Relaxed structures: GaN/In0.25Al0.75N on ZnO(0001)

Each layer is strained to the substrate's lattice, and an alloy is one quasirandom cell.

A superlattice of the two layers (Al17Ga24In7N48), relaxed in r2SCAN:
96
Lattice="6.456 0 0 -3.228 5.5911 0 0 0 30.9138" pbc="T T T"
N -0.018 1.824 0.591
N -1.652 4.646 0.602
N 3.217 1.851 0.791
N 1.607 4.643 0.827
Ga 1.58 0.905 1.296
Ga 4.846 0.928 1.348
Ga -0.042 3.692 1.27
Ga 3.233 3.718 1.358
N -0.026 3.703 3.243
N 1.593 0.911 3.257
N 4.839 0.925 3.291
N 3.227 3.716 3.298
Ga 3.213 1.846 3.875
Ga -0.008 1.852 3.89
Ga -1.62 4.646 3.891
Ga 1.595 4.641 3.863
N -0.006 1.856 5.84
N 3.216 1.852 5.832
N 1.601 4.647 5.823
N -1.619 4.651 5.84
Ga 1.606 0.923 6.449
Ga 4.833 0.92 6.436
Ga -0.006 3.719 6.447
Ga 3.217 3.719 6.435
N 1.609 0.927 8.402
N 4.84 0.926 8.393
N -0.003 3.724 8.4
N 3.224 3.725 8.392
Ga -0.005 1.861 9.007
Ga 3.227 1.861 8.998
Ga -1.617 4.653 9.007
Ga 1.612 4.656 9.007
N 3.233 1.866 10.947
N -0.001 1.867 10.964
N -1.612 4.657 10.964
N 1.615 4.66 10.964
Ga 1.623 0.937 11.551
Ga 4.838 0.935 11.568
Ga 0.004 3.73 11.579
Ga 3.229 3.722 11.569
N 1.633 0.944 13.495
N 4.837 0.941 13.52
N 0.01 3.734 13.546
N 3.233 3.721 13.522
Ga 0.014 1.849 14.108
Ga -1.62 4.682 14.108
Ga 1.636 4.674 14.135
Ga 3.228 1.864 14.164
N 0.024 1.73 16.04
N -1.718 4.752 16.039
N 1.741 4.737 16.087
N 3.229 1.866 16.158
Al 3.261 3.764 16.65
Al 1.588 0.922 16.701
Al 4.888 0.947 16.66
In -0.011 3.723 16.719
N 5.01 1.034 18.529
N 3.397 3.828 18.513
N 1.495 0.871 18.631
N -0.109 3.667 18.862
Al 0.01 1.854 19.341
In 3.249 1.886 19.263
Al -1.624 4.679 19.321
In 1.674 4.691 19.323
N -1.639 4.672 21.248
N -0.001 1.854 21.292
N 3.237 1.887 21.402
N 1.636 4.669 21.452
Al 1.633 0.924 21.863
Al 4.828 0.939 21.923
Al 3.244 3.737 21.944
Al -0.016 3.756 21.854
N 1.752 0.865 23.73
N 4.714 0.883 23.783
N 3.239 3.726 23.839
N -0.011 3.886 23.752
In 0.02 1.867 24.375
Al 3.223 1.852 24.413
Al -1.614 4.689 24.373
Al 1.615 4.683 24.366
N -1.726 4.752 26.249
N 1.727 4.734 26.271
N 3.217 1.857 26.358
N 0.016 1.731 26.468
Al 4.857 0.926 26.937
Al 3.246 3.758 26.877
Al 1.599 0.904 26.986
In -0.017 3.757 27.003
N 4.965 0.991 28.809
N 3.375 3.806 28.762
N 1.5 0.839 28.906
N -0.127 3.647 29.128
Al -0.009 1.822 29.566
In 3.23 1.87 29.565
Al -1.64 4.653 29.588
In 1.654 4.659 29.619
